Relaxed surfaces of Nb5B6 (Cmmm)

Miller indices refer to the conventional cell with roughly a = 3.2 Å, b = 22.9 Å, c = 3.3 Å. A slab's termination, or an adsorbate's site, needn't be the most stable one. Unless it was free, the lattice is the bulk crystal's, which may come from another functional.

A (191) slab (42 B and 35 Nb atoms), relaxed in r2SCAN with the first 30 atoms held:
77
Lattice="4.5687 0 0 0.6604 15.3434 0 0 0 27.1216" pbc="T T F"
B 3.159 2.433 11.277
Nb 1.642 14.342 11.254
Nb 1.963 4.581 11.676
B 0.767 6.729 12.075
Nb 2.945 10.164 12.098
B 4.248 5.253 12.281
B 1.749 12.255 12.445
Nb 3.266 0.356 12.477
Nb 3.052 7.28 12.571
B 0.66 10.724 12.602
B 2.07 2.382 12.766
Nb 4.033 12.815 12.949
B 0.982 0.906 12.972
Nb 4.355 3.054 13.371
B 3.159 5.202 13.77
Nb 0.767 8.637 13.793
B 2.07 3.726 13.976
B 4.14 10.727 14.141
Nb 1.749 14.172 14.172
Nb 0.875 5.752 14.266
B 3.052 9.197 14.298
B 4.462 0.855 14.462
Nb 1.856 11.288 14.645
B 4.033 14.723 14.668
Nb 2.177 1.527 15.067
B 0.982 3.675 15.466
Nb 3.159 7.11 15.489
B 4.462 2.199 15.672
B 1.963 9.2 15.836
Nb 4.14 12.645 15.868
Nb 0.618 4.931 7.565
B 4.063 6.867 7.779
B 2.931 5.565 7.919
Nb 1.734 7.582 8.414
B 4.021 8.357 8.698
B 0.587 9.708 8.788
Nb 2.723 13.266 8.782
Nb 3.082 3.498 9.105
Nb 2.841 10.305 9.207
B 5.023 13.862 9.231
B 1.548 15.253 9.158
B 1.856 5.442 9.422
Nb 3.172 0.507 9.593
B 0.769 4.016 9.63
Nb 4.131 6.123 10.044
Nb 0.559 11.703 10.315
B 2.953 8.274 10.389
B 1.852 6.805 10.603
Nb 0.897 1.873 10.708
B 3.934 13.792 10.755
Nb 0.66 8.8 10.921
B 2.843 12.261 10.875
B 4.242 3.909 11.059
Nb 3.265 4.204 15.972
B 0.871 7.688 15.997
B 2.94 14.659 16.153
Nb 4.238 9.784 16.435
B 1.845 13.183 16.361
Nb 0.662 15.337 16.724
Nb 0.965 5.588 17.097
B 3.361 2.138 17.187
B 2.275 0.663 17.354
B 4.346 7.616 17.476
B 3.26 6.131 17.632
Nb 1.952 11.14 17.553
Nb 1.06 2.67 17.724
Nb 2.043 8.149 18.002
B 4.215 11.722 17.979
B 0.775 13.081 18.08
Nb 3.062 13.847 18.33
B 1.185 0.535 18.833
Nb 3.365 4.117 18.818
B 0.745 14.555 18.981
B 2.159 6.059 19.182
Nb 3.485 1.15 19.263
B 1.066 4.684 19.252
Nb 4.497 6.659 19.55

A (191) slab (42 B and 35 Nb atoms), relaxed in r2SCAN with the first 30 atoms held:
77
Lattice="4.5687 0 0 0.6604 15.3434 0 0 0 26.2497" pbc="T T F"
Nb 1.196 2.529 11.203
B 4.248 14.437 11.18
B 3.159 12.961 11.386
B 4.569 4.619 11.55
Nb 2.177 8.064 11.582
B 3.48 3.089 11.707
Nb 1.963 14.988 11.676
B 0.982 10.091 11.872
Nb 2.284 5.179 12.055
B 4.462 8.614 12.078
Nb 3.266 10.762 12.477
Nb 3.587 1.002 12.899
B 2.07 12.91 12.876
B 0.982 11.434 13.082
B 2.391 3.092 13.246
Nb 4.569 6.537 13.277
B 1.303 1.562 13.403
Nb 4.355 13.461 13.371
B 3.373 8.564 13.567
Nb 4.676 3.652 13.75
B 2.284 7.087 13.773
Nb 1.089 9.235 14.172
B 4.462 11.383 14.571
Nb 2.07 14.818 14.594
B 3.373 9.907 14.777
B 0.214 1.565 14.941
Nb 2.391 5.01 14.973
B 3.694 0.035 15.099
Nb 2.177 11.934 15.067
B 1.196 7.036 15.263
Nb 4.555 0 7.591
B 3.405 2.023 7.914
Nb 0.99 5.632 7.909
B 2.299 0.649 7.988
Nb 1.102 2.647 8.34
B 4.387 7.61 8.309
Nb 1.947 11.15 8.276
B 3.297 6.226 8.372
B 0.733 13.144 8.499
Nb 2.099 8.211 8.727
B 4.243 11.749 8.732
Nb 3.03 13.832 9.122
Nb 3.399 4.065 9.436
B 1.213 0.615 9.515
B 0.769 14.476 9.718
Nb 4.382 9.615 9.816
B 2.199 6.151 9.878
Nb 3.494 1.148 10.048
B 1.105 4.622 9.991
B 3.16 11.627 10.183
Nb 4.489 6.693 10.426
B 2.078 10.144 10.361
Nb 0.876 12.289 10.801
Nb 2.493 2.118 15.451
B 4.667 5.584 15.469
Nb 3.479 7.718 15.828
Nb 4.441 13.308 16.224
B 2.276 9.858 16.287
B 1.19 8.384 16.459
Nb 0.2 3.523 16.626
B 2.607 0.033 16.658
Nb 4.542 10.384 16.832
B 2.164 13.827 16.761
B 3.602 5.541 17.035
Nb 0.339 0.566 17.222
B 2.52 4.064 17.209
Nb 1.299 6.196 17.479
B 4.68 8.242 17.934
Nb 2.265 11.799 17.919
B 3.563 6.917 18.078
Nb 2.653 1.993 18.284
B 4.549 12.374 18.344
B 1.064 13.76 18.278
Nb 2.403 8.85 18.366
B 1.389 3.853 18.488
B 0.46 2.485 18.61
Nb 3.382 14.347 18.735

A (0 10 1) slab (36 B and 30 Nb atoms), relaxed in r2SCAN with the first 24 atoms held:
66
Lattice="3.1539 0 0 -1.577 20.0779 0 0 0 26.1229" pbc="T T F"
B 0 8.972 11.144
B 1.577 14.939 11.225
Nb 1.577 10.76 11.462
Nb 0 6.597 11.675
B 0 2.418 11.912
B 1.577 8.386 11.993
Nb 1.577 4.199 12.241
B 0 18.204 12.313
Nb 0 0 12.507
B 1.577 1.874 12.701
Nb 0 15.879 12.773
B 0 11.692 13.021
B 1.577 17.66 13.102
Nb 1.577 13.481 13.339
Nb 0 9.318 13.552
B 0 5.139 13.789
B 1.577 11.106 13.87
Nb 1.577 6.92 14.118
B 1.577 0.847 14.19
Nb 0 2.721 14.384
B 1.577 4.594 14.578
Nb 0 18.599 14.65
B 0 14.413 14.898
B 0 0.302 14.979
B 0 3.58 7.546
Nb 1.577 5.299 7.766
Nb 0 1.242 8.004
B 1.577 3.009 8.073
B 1.577 17.051 8.266
Nb 0 18.803 8.503
B 0 12.848 8.642
B 0 16.456 8.689
Nb 1.577 14.674 8.853
Nb -0.001 10.506 9.11
B 1.577 12.257 9.105
B 0 6.237 9.317
Nb 1.577 8.055 9.597
Nb 0 3.912 9.845
B 1.577 19.771 10.005
B 1.577 5.672 10.107
Nb 1.577 1.481 10.341
B 0 15.495 10.433
Nb 1.577 17.36 10.658
B 0 19.219 10.802
Nb 0 13.185 10.931
Nb 1.577 16.19 15.188
Nb -0.001 12.036 15.452
B 0 7.85 15.682
B 1.577 13.825 15.756
Nb 1.577 9.607 15.968
B 1.577 3.579 16.077
Nb 0 5.439 16.238
Nb 1.577 1.223 16.504
B 1.577 7.3 16.454
B 0 3.053 16.823
B 0 17.136 16.955
Nb 1.577 18.892 17.009
Nb 0 14.76 17.292
B 1.577 16.53 17.467
B 0 10.521 17.768
Nb 1.577 12.261 17.819
Nb 0 8.105 18.046
B 1.577 6.303 18.164
B 1.577 9.938 18.249
Nb 1.577 4.032 18.343
B 0 5.719 18.616

A (1 11 1) slab (42 B and 35 Nb atoms), relaxed in r2SCAN with the first 33 atoms held:
77
Lattice="4.5687 0 0 -1.731 16.9555 0 0 0 27.2367" pbc="T T F"
Nb 2.838 7.538 11.389
Nb 2.945 4.621 11.571
B 0.339 13.92 11.627
B -0.749 12.431 11.684
B 0.553 8.037 11.937
B 1.642 9.526 11.88
Nb 4.248 0.38 11.993
Nb 2.624 14.418 12.175
B 3.052 2.425 12.548
Nb -0.642 10.134 12.549
B 1.963 0.887 12.551
Nb 0.66 5.849 12.923
Nb 0.767 2.932 13.105
B 1.642 10.742 13.218
B 2.731 12.231 13.161
B -0.535 7.837 13.414
B 2.945 6.348 13.472
Nb 0.339 15.647 13.527
Nb 0.446 12.729 13.709
B 0.875 0.736 14.082
Nb 1.749 8.445 14.084
B 2.624 16.153 14.085
Nb 3.052 4.161 14.458
Nb 3.159 1.243 14.64
B 0.553 10.542 14.695
B -0.535 9.053 14.753
B 1.856 6.148 14.949
B 0.767 4.659 15.006
Nb 2.731 13.958 15.062
Nb 2.838 11.04 15.244
Nb -0.428 6.756 15.618
B 0.446 14.464 15.62
B 1.535 16.003 15.616
Nb 1.596 5.442 7.576
B 3.93 6.008 8.026
B 0.471 7.378 8.082
Nb 2.607 10.922 8.413
Nb 2.741 7.922 8.565
B 0.339 11.494 8.902
B 1.442 12.826 8.885
Nb 4.027 3.854 8.96
B 1.743 4.296 9.542
B 2.842 5.792 9.535
Nb -0.866 13.469 9.602
Nb 0.468 9.256 9.788
B 1.417 14.205 9.93
Nb 0.568 6.277 10.132
B 2.548 15.543 10.177
B 2.738 9.73 10.382
B -0.745 11.216 10.356
Nb 1.889 2.066 10.499
Nb 0.24 16.079 10.672
B 0.658 4.079 11.005
Nb 1.528 11.82 11.048
B 4.14 2.608 11.056
Nb 0.878 2.483 15.947
B 2.945 8.83 16.201
B 1.864 7.375 16.298
Nb -0.752 16.491 16.257
B 3.154 2.951 16.529
B -0.314 4.433 16.459
Nb 0.546 12.297 16.539
Nb 0.647 9.338 16.734
B 2.829 12.842 17.044
Nb 1.982 5.049 17.086
B -0.646 14.23 17.121
Nb 3.271 0.806 17.507
Nb 1.655 14.792 17.626
B 0.778 7.123 17.728
B -0.317 5.676 17.776
B 0.954 1.368 17.979
B 2.093 2.704 18.193
Nb 3.048 7.548 18.266
Nb -0.188 3.438 18.555
B 3.186 5.406 19.234
B 2.055 4.091 19.261
Nb 0.938 5.992 19.675

A (100) slab (42 B and 35 Nb atoms), relaxed in r2SCAN:
77
Lattice="3.3054 0 0 0 22.8021 0 0 0 24.2418" pbc="T T F"
Nb 1.653 4.483 7.427
Nb 1.653 18.319 7.427
Nb 0 0 7.503
B 1.653 1.807 7.495
B 0 6.096 7.487
Nb 0 8.866 7.471
B 1.653 10.501 7.479
B 1.653 12.301 7.479
Nb 0 13.936 7.471
B 0 16.706 7.487
B 1.653 20.995 7.495
Nb 0 2.627 8.923
Nb 1.653 6.974 8.895
Nb 0 11.401 8.947
Nb 1.653 15.828 8.895
Nb 0 20.176 8.923
B 1.653 0.898 9.002
B 0 5.156 8.988
B 1.653 9.53 8.992
B 1.653 13.272 8.992
B 0 17.646 8.988
B 1.653 21.904 9.002
Nb 1.653 4.434 10.531
B 0 6.209 10.539
Nb 0 8.799 10.545
Nb 0 14.003 10.545
B 0 16.593 10.539
Nb 1.653 18.368 10.531
Nb 0 0 10.56
B 1.653 1.857 10.554
B 1.653 10.492 10.559
B 1.653 12.31 10.559
B 1.653 20.946 10.554
B 1.653 0.907 12.121
Nb 0 2.603 12.121
B 0 5.192 12.121
Nb 1.653 6.957 12.121
B 1.653 9.542 12.121
Nb 0 11.401 12.121
B 1.653 13.26 12.121
Nb 1.653 15.845 12.121
B 0 17.61 12.121
Nb 0 20.199 12.121
B 1.653 21.895 12.121
Nb 0 0 13.681
B 1.653 1.857 13.688
Nb 1.653 4.434 13.71
B 0 6.209 13.703
Nb 0 8.799 13.696
B 1.653 10.492 13.683
B 1.653 12.31 13.683
Nb 0 14.003 13.696
B 0 16.593 13.703
Nb 1.653 18.368 13.71
B 1.653 20.946 13.688
B 1.653 0.898 15.24
B 1.653 9.53 15.25
B 1.653 13.272 15.25
B 1.653 21.904 15.24
Nb 0 2.627 15.319
B 0 5.156 15.253
Nb 1.653 6.974 15.347
Nb 0 11.401 15.294
Nb 1.653 15.828 15.347
B 0 17.646 15.253
Nb 0 20.176 15.319
Nb 0 0 16.739
B 1.653 1.807 16.747
B 1.653 20.995 16.747
Nb 1.653 4.483 16.815
B 0 6.096 16.755
Nb 0 8.866 16.771
B 1.653 10.501 16.763
B 1.653 12.301 16.763
Nb 0 13.936 16.771
B 0 16.706 16.755
Nb 1.653 18.319 16.815

A (1 13 1) slab (48 B and 40 Nb atoms), relaxed in r2SCAN with the first 39 atoms held:
88
Lattice="4.5687 0 0 0.4463 18.7075 0 0 0 28.6285" pbc="T T F"
B 0.767 5.196 12.149
B 1.856 6.686 12.214
B 2.624 16.728 12.174
B 4.033 9.596 12.257
B 0.553 11.086 12.322
B 3.712 18.261 12.297
Nb 0.982 0.013 12.895
Nb 4.14 7.236 12.931
Nb 2.838 11.537 12.909
Nb 0.875 2.936 12.953
Nb 2.731 14.46 12.967
B 3.159 3.387 13.54
B 4.248 4.876 13.605
B 1.856 7.787 13.648
B 0.446 14.919 13.565
B 2.945 9.276 13.713
B 1.535 16.452 13.688
Nb 3.266 1.127 14.343
Nb 1.963 5.427 14.322
Nb 0.66 9.728 14.3
Nb 3.819 16.912 14.285
Nb 0.553 12.65 14.358
B 0.982 1.578 14.93
B 2.07 3.067 14.996
B 4.248 5.978 15.038
B 2.838 13.11 14.956
B 0.767 7.467 15.103
B 3.926 14.643 15.078
Nb 4.355 3.618 15.712
Nb 3.052 7.919 15.691
Nb 2.945 10.841 15.749
Nb 1.642 15.103 15.676
Nb 1.535 18.025 15.734
B 0.66 11.301 16.346
B 3.819 18.477 16.321
B 4.462 1.258 16.386
B 2.07 4.169 16.429
B 3.159 5.658 16.494
B 1.749 12.834 16.469
Nb 0.376 10.114 7.57
B 2.704 10.674 8.053
B 3.835 11.986 8.131
Nb 2.862 8.457 8.825
Nb 1.506 12.578 8.885
B 3.796 13.284 9.305
B 0.554 8.822 9.427
B 1.638 10.276 9.482
B 0.365 14.6 9.623
Nb 2.619 15.117 10.144
Nb 0.651 6.571 10.234
Nb 3.905 10.848 10.22
Nb 2.501 18.101 10.271
B 2.943 7.017 10.777
B 4.025 8.465 10.812
B 4.804 18.617 10.82
B 1.634 11.419 10.894
B 2.735 12.906 10.943
B 0.882 1.286 11.011
Nb 4.909 16.292 11.493
Nb 3.166 1.789 11.556
Nb 3.072 4.765 11.607
Nb 1.746 9.027 11.557
Nb 0.444 13.327 11.562
Nb 4.004 13.282 17.031
Nb 2.185 1.813 17.071
Nb 0.869 6.088 17.091
Nb 0.767 9.066 17.126
Nb 3.921 16.246 17.096
B 1.613 16.737 17.631
B 3.054 9.547 17.748
B 4.456 2.36 17.811
B 4.142 11.014 17.821
B 0.973 3.839 17.909
B 2.743 18.051 17.988
Nb 0.011 0.05 18.376
Nb 3.143 7.275 18.433
Nb 1.859 11.495 18.403
Nb 3.242 4.265 18.541
B 2.267 0.634 19.142
B 0.87 7.724 19.065
B 3.373 1.96 19.237
B 1.966 9.219 19.165
Nb 1.106 2.495 19.773
Nb 4.242 9.607 19.807
Nb 0.968 5.511 19.861
B 3.244 6.015 20.39
B 4.352 7.377 20.543
Nb 2.122 7.915 21.04

A (0 10 1) slab (36 B and 30 Nb atoms), relaxed in r2SCAN:
66
Lattice="3.1539 0 0 -1.577 20.0779 0 0 0 25.8282" pbc="T T F"
Nb 0 1.212 7.468
B 1.577 17.068 7.767
B 1.577 2.712 7.907
Nb 0 18.816 8.014
B 0 12.882 8.138
B 0 16.471 8.186
Nb 1.577 14.699 8.349
Nb 0 10.557 8.522
B 1.577 12.295 8.629
B 0 6.307 8.837
Nb 1.577 8.055 9.01
Nb 0 3.879 9.123
B 1.577 5.698 9.359
B 1.577 19.773 9.503
Nb 1.577 1.439 9.861
B 0 15.51 9.941
Nb 1.577 17.361 10.162
B 0 19.202 10.312
Nb 0 13.203 10.422
B 0 8.989 10.555
B 1.577 14.96 10.713
Nb 1.577 10.78 10.889
Nb 0 6.601 11.121
B 0 2.428 11.357
B 1.577 8.394 11.377
Nb 1.577 4.206 11.653
B 0 18.203 11.821
Nb 1.577 20.074 12.003
B 1.577 1.876 12.174
Nb 0 15.87 12.29
B 0 11.688 12.504
B 1.577 17.668 12.61
Nb 1.577 13.482 12.856
Nb 0 9.316 12.972
B 0 5.131 13.218
B 1.577 11.111 13.324
Nb 1.577 6.929 13.538
B 1.577 0.845 13.655
Nb 0 2.725 13.825
B 1.577 4.596 14.007
Nb 0 18.593 14.175
B 0 0.293 14.472
B 0 14.405 14.451
Nb 1.577 16.197 14.707
Nb 0 12.019 14.94
B 0 7.839 15.115
B 1.577 13.81 15.273
Nb 1.577 9.596 15.406
B 1.577 3.596 15.517
Nb 0 5.438 15.666
B 1.577 7.288 15.888
Nb 1.577 1.282 15.967
B 0 3.026 16.325
B 0 17.101 16.469
Nb 1.577 18.919 16.705
Nb 0 14.744 16.818
B 1.577 16.492 16.992
B 0 10.503 17.199
Nb 1.577 12.242 17.307
Nb 0 8.1 17.479
B 1.577 6.328 17.642
B 1.577 9.917 17.69
Nb 1.577 3.983 17.814
B 1.577 0.008 17.921
B 0 5.731 18.061
Nb 0 1.508 18.36

A (021) slab (24 B and 20 Nb atoms), relaxed in r2SCAN with the first 17 atoms held:
44
Lattice="3.1539 0 0 -1.577 11.8705 0 0 0 27.1071" pbc="T T F"
B 0 6.891 11.283
B 1.577 5.9 11.571
B 0 11.463 11.679
B 1.577 10.541 11.946
Nb 1.577 3.421 12.289
Nb 1.577 8.075 12.661
Nb 0 0.92 13.014
Nb 0 5.636 13.368
Nb 0 10.29 13.739
B 0 3.17 14.083
B 1.577 2.249 14.35
B 0 7.811 14.458
B 1.577 6.82 14.745
B 1.577 0.512 14.853
B 1.577 11.462 15.12
Nb 1.577 4.342 15.464
Nb 1.577 8.996 15.835
Nb 0 8.427 7.527
B 1.577 0.369 8.033
B 0 1.205 7.957
B 0 6.009 8.26
B 0 10.553 8.445
B 1.577 5.173 8.498
B 1.577 9.67 8.723
Nb 1.577 2.462 9.032
Nb 1.577 7.235 9.486
Nb 1.577 11.84 9.907
Nb 0 4.719 10.174
Nb 0 9.376 10.585
B 0 2.256 10.877
B 1.577 1.336 11.132
Nb 0 1.843 16.188
Nb 0 6.558 16.547
Nb 0 11.208 16.944
B 0 4.083 17.265
B 1.577 3.156 17.533
B 0 8.734 17.598
B 1.577 7.745 17.894
B 1.577 1.353 18.208
B 0 0.572 18.28
Nb 1.577 5.286 18.578
Nb 1.577 9.831 18.912
Nb 0 2.755 19.174
Nb 0 7.552 19.593

A (1 13 0) slab (42 B and 35 Nb atoms), relaxed in r2SCAN with the first 33 atoms held:
77
Lattice="3.3054 0 0 0 23.4576 0 0 0 24.9069" pbc="T T F"
Nb 0 2.644 10.527
B 1.653 17.039 10.456
B 1.653 18.884 10.528
B 1.653 0.906 10.646
Nb 0 15.301 10.575
Nb 0 20.701 10.551
B 1.653 22.519 10.575
B 0 6.654 11.25
Nb 1.653 10.279 11.278
Nb 1.653 4.91 11.358
B 0 8.534 11.385
B 1.653 14.283 11.989
Nb 0 12.545 12.108
B 1.653 16.127 12.061
Nb 0 17.945 12.084
B 1.653 19.762 12.108
Nb 0 23.345 12.06
B 1.653 21.607 12.179
B 0 3.898 12.783
Nb 1.653 7.522 12.81
Nb 1.653 2.154 12.891
B 0 5.778 12.918
B 1.653 11.527 13.522
Nb 0 9.788 13.641
B 1.653 13.371 13.593
Nb 0 15.189 13.617
B 1.653 17.006 13.64
Nb 0 20.589 13.593
B 1.653 18.85 13.712
B 0 1.142 14.316
Nb 1.653 4.766 14.343
Nb 1.653 22.855 14.423
B 0 3.021 14.451
B 1.653 0.877 7.507
Nb 0 8.005 7.504
B 1.653 22.585 7.485
Nb 0 2.707 7.554
B 1.653 4.483 7.559
Nb 0 20.892 7.58
B 1.653 6.382 7.695
Nb 1.653 10.472 8.288
B 0 12.173 8.311
Nb 1.653 15.677 8.262
B 0 14.061 8.452
Nb 0 5.348 8.921
B 1.653 19.817 8.923
Nb 0 -0.001 9.004
B 1.653 1.78 9.036
Nb 0 18.059 9.038
B 1.653 21.63 9.008
B 1.653 3.594 9.117
B 0 9.402 9.661
Nb 1.653 13.021 9.679
Nb 1.653 7.676 9.815
B 0 11.242 9.868
B 1.653 8.832 15.048
B 1.653 10.648 15.136
Nb 0 17.793 15.123
Nb 0 7.076 15.24
Nb 0 12.421 15.17
B 1.653 14.247 15.172
B 1.653 16.085 15.294
B 0 21.872 15.797
B 0 0.234 15.946
Nb 1.653 2.005 15.889
Nb 1.653 20.111 16.004
B 1.653 6.043 16.474
Nb 0 4.405 16.648
B 1.653 7.941 16.606
Nb 0 9.715 16.615
B 1.653 11.543 16.665
B 1.653 13.283 16.695
Nb 0 15.031 16.66
B 0 19.067 17.233
Nb 1.653 22.617 17.321
Nb 1.653 17.451 17.446
B 0 20.971 17.377

A (1 15 1) slab (54 B and 45 Nb atoms), relaxed in r2SCAN with the first 56 atoms held:
99
Lattice="4.5687 0 0 -1.9451 20.5637 0 0 0 29.706" pbc="T T F"
Nb 2.624 15.686 11.724
B 2.945 7.513 11.802
B -0.535 8.994 11.968
Nb 2.517 18.598 11.979
Nb 3.159 2.291 12.195
B 1.642 11.895 12.207
B 2.731 13.377 12.373
Nb 3.052 5.203 12.45
B 0.232 19.016 12.607
Nb 1.749 9.495 12.72
B 1.321 20.538 12.833
Nb 0.446 13.787 12.989
B 0.767 5.614 13.067
B 1.856 7.095 13.233
Nb 0.339 16.699 13.244
Nb 0.982 0.392 13.46
B -0.535 9.996 13.472
B 0.553 11.478 13.638
Nb 0.875 3.304 13.716
B 2.624 17.117 13.872
Nb -0.428 7.596 13.985
B -0.856 18.639 14.098
B 3.159 3.715 14.332
Nb 2.838 11.888 14.254
B -0.321 5.196 14.498
Nb 2.731 14.8 14.51
B 1.856 8.097 14.737
Nb 1.428 19.057 14.725
B 2.945 9.579 14.903
Nb 3.266 1.405 14.981
B 0.446 15.218 15.137
Nb 1.963 5.697 15.25
B 1.535 16.74 15.363
Nb 0.66 9.989 15.519
B 0.982 1.816 15.597
B 2.07 3.297 15.763
Nb 0.553 12.901 15.775
B -0.321 6.198 16.002
Nb -0.749 17.158 15.99
B 0.767 7.68 16.168
Nb -0.856 20.07 16.246
B 2.838 13.319 16.402
Nb -0.214 3.798 16.515
B -0.642 14.841 16.628
Nb 3.052 8.09 16.784
B 1.428 20.48 16.862
B -0.107 1.398 17.028
Nb 2.945 11.002 17.04
B 2.07 4.299 17.267
Nb 1.642 15.259 17.256
B 3.159 5.78 17.433
Nb 1.535 18.171 17.511
B 0.66 11.42 17.667
Nb 2.177 1.899 17.78
B 1.749 12.942 17.893
Nb 0.875 6.191 18.05
Nb 2.557 12.726 7.563
B 0.312 13.252 8.083
B 1.446 14.556 8.245
Nb 0.455 10.985 8.716
Nb -0.877 15.105 9.034
B 2.727 11.313 9.331
B -0.755 12.764 9.484
B 1.407 15.785 9.495
B 2.548 17.081 9.901
Nb 2.833 9.015 9.982
Nb 1.515 13.286 10.254
Nb 0.231 17.557 10.476
B 0.551 9.407 10.569
B 1.632 10.864 10.691
Nb 0.102 20.502 10.802
B -0.756 13.809 10.966
B 0.346 15.29 11.112
Nb 0.669 7.139 11.243
B 4.349 0.421 11.388
Nb -0.649 11.376 11.47
B 0.875 1.784 11.658
B -0.779 18.657 18.058
Nb 0.77 9.145 18.299
B -0.115 2.402 18.529
Nb -0.544 13.326 18.483
B 0.354 19.943 18.5
B 0.973 3.878 18.723
Nb 0.01 0.057 18.937
B 3.058 9.59 18.953
B -0.421 11.053 19.108
Nb 3.244 4.259 19.381
Nb 3.145 7.273 19.475
B 2.269 0.585 19.75
Nb 1.865 11.498 19.726
B 3.376 1.907 19.93
B 0.873 7.676 20.139
B 1.97 9.169 20.347
Nb 1.105 2.406 20.498
Nb 0.969 5.417 20.777
Nb -0.318 9.504 21.009
B 3.246 5.88 21.342
B -0.214 7.23 21.59
Nb 2.124 7.732 22.122

A (152) slab (48 B and 40 Nb atoms), relaxed in r2SCAN with the first 33 atoms held:
88
Lattice="7.1214 0 0 -0.1374 11.974 0 0 0 25.8911" pbc="T T F"
B 2.164 8.858 11.002
B 2.931 4.265 11.065
B 3.561 11.716 11.151
Nb 5.095 3.324 11.532
Nb 4.328 7.929 11.473
Nb 6.492 5.966 11.611
Nb 5.725 10.632 11.572
Nb 0.137 1.361 11.67
B 0.767 9.547 11.992
B 2.301 0.432 12.141
B 1.534 5.024 12.078
B 6.492 8.41 12.396
B 0.137 3.818 12.459
B 0.767 11.269 12.545
Nb 2.301 2.877 12.926
Nb 1.534 7.481 12.866
Nb 3.698 5.518 13.005
Nb 2.931 10.184 12.965
Nb 4.465 0.913 13.064
B 5.095 9.1 13.386
B 5.862 4.577 13.471
B 6.492 11.958 13.535
B 3.698 7.963 13.79
B 4.465 3.371 13.853
B 5.095 10.821 13.939
Nb 6.629 2.429 14.32
Nb 5.862 7.034 14.26
Nb 0.904 5.071 14.399
Nb 0.137 9.737 14.359
Nb 1.672 0.466 14.458
B 2.301 8.653 14.78
B 3.068 4.129 14.865
B 3.698 11.511 14.929
Nb 0.14 0.027 7.588
Nb 0.664 7.341 7.623
Nb 1.411 2.7 7.653
B 2.025 10.883 7.938
B 2.774 6.435 8.026
B 3.51 1.859 8.065
B 2.261 0.626 8.167
B 1.467 5.28 8.31
B 0.689 9.82 8.25
Nb 2.77 8.792 8.711
Nb 3.539 4.214 8.783
Nb 4.962 6.817 8.843
Nb 5.715 2.208 8.908
Nb 4.176 11.554 8.876
B 6.315 10.394 9.048
B -0.012 5.841 9.179
B 0.769 1.336 9.397
B 4.95 9.312 9.521
B 5.71 4.716 9.586
B 6.494 0.181 9.753
Nb 0.775 3.757 10.128
Nb 0.007 8.371 10.062
Nb 1.389 11.086 10.221
Nb 2.92 1.82 10.321
Nb 2.178 6.412 10.274
B 3.572 9.988 10.592
B 4.336 5.463 10.681
B 5.098 0.875 10.752
B 0.888 7.528 15.186
B 1.664 2.929 15.251
B 2.288 10.376 15.339
Nb 3.072 6.589 15.612
Nb 3.825 1.981 15.658
Nb 4.468 9.272 15.684
Nb 5.221 4.645 15.796
Nb 5.984 0.021 15.877
B 0.29 3.68 16.342
B 6.644 8.224 16.292
B 0.905 11.049 16.406
B 5.246 7.101 16.639
B 6.015 2.546 16.74
B 6.636 9.936 16.803
Nb 0.292 6.163 17.02
Nb 1.719 8.827 17.042
Nb 1.048 1.59 17.092
Nb 2.468 4.205 17.15
Nb 3.105 11.557 17.229
B 4.537 3.135 17.614
B 3.804 7.74 17.609
B 5.149 10.532 17.619
B 3.243 1.958 17.915
B 2.47 6.562 17.851
B 3.819 9.466 17.941
Nb 5.35 1.038 18.295
Nb 4.594 5.609 18.257

A (0 14 1) slab (48 B and 40 Nb atoms), relaxed in r2SCAN with the first 33 atoms held:
88
Lattice="3.1539 0 0 -1.577 25.7941 0 0 0 26.2805" pbc="T T F"
Nb 0 15.085 10.979
Nb 0 3.888 11.267
B 1.577 5.698 11.333
Nb 1.577 20.34 11.531
B 0 22.156 11.586
B 0 12.851 11.773
B 0 9.087 11.934
Nb 1.577 10.969 11.853
B 1.577 25.577 12.121
Nb 1.577 1.598 12.175
B 1.577 16.24 12.374
Nb 0 18.05 12.44
Nb 0 6.853 12.728
B 1.577 8.663 12.794
Nb 1.577 23.305 12.992
B 0 25.121 13.047
B 0 15.816 13.234
Nb 1.577 13.934 13.314
B 0 12.052 13.395
B 0 2.748 13.582
Nb 1.577 4.563 13.636
B 1.577 19.205 13.835
Nb 0 21.015 13.901
Nb 0 9.818 14.189
B 1.577 11.628 14.255
Nb 0 0.476 14.453
B 1.577 2.292 14.508
B 0 18.781 14.695
Nb 1.577 16.899 14.775
B 0 15.017 14.856
B 0 5.713 15.043
Nb 1.577 7.528 15.097
B 1.577 22.17 15.296
B 0 3.866 7.514
B 0 0.319 7.596
Nb 1.577 2.199 7.573
B 1.577 16.752 7.883
Nb 0 18.478 7.852
B 1.577 7.372 8.112
Nb 0 9.068 8.131
B 0 25.586 8.142
Nb 1.577 23.859 8.401
B 0 16.254 8.478
B 0 6.877 8.698
Nb 1.577 14.495 8.695
Nb 1.577 5.011 8.87
B 0 3.149 9.09
B 1.577 19.639 9.248
Nb 0 21.483 9.257
B 1.577 10.282 9.478
Nb 0 12.136 9.534
Nb 0 0.937 9.833
B 1.577 2.699 9.914
Nb 1.577 17.412 10.113
B 0 19.194 10.111
B 0 9.877 10.3
B 0 6.115 10.448
Nb 1.577 8.016 10.424
B 1.577 22.613 10.644
Nb 0 24.429 10.699
B 1.577 13.271 10.892
Nb 0 23.97 15.338
Nb 0 12.777 15.66
B 1.577 14.593 15.737
Nb 0 3.459 15.879
B 1.577 5.245 15.995
B 0 21.739 16.148
Nb 1.577 19.858 16.21
B 0 17.992 16.328
B 0 8.675 16.517
Nb 1.577 10.454 16.521
Nb 1.577 1.125 16.942
B 1.577 25.087 16.99
Nb 0 15.728 17.095
B 1.577 17.58 17.144
Nb 0 6.381 17.359
B 1.577 8.223 17.373
Nb 1.577 22.76 17.613
B 0 24.568 17.56
Nb 1.577 13.367 17.934
B 0 2.467 17.989
B 0 20.99 17.983
Nb 1.577 4.02 18.206
B 0 11.605 18.168
Nb 0 18.777 18.5
B 1.577 20.484 18.52
Nb 0 9.375 18.781
B 1.577 11.104 18.754
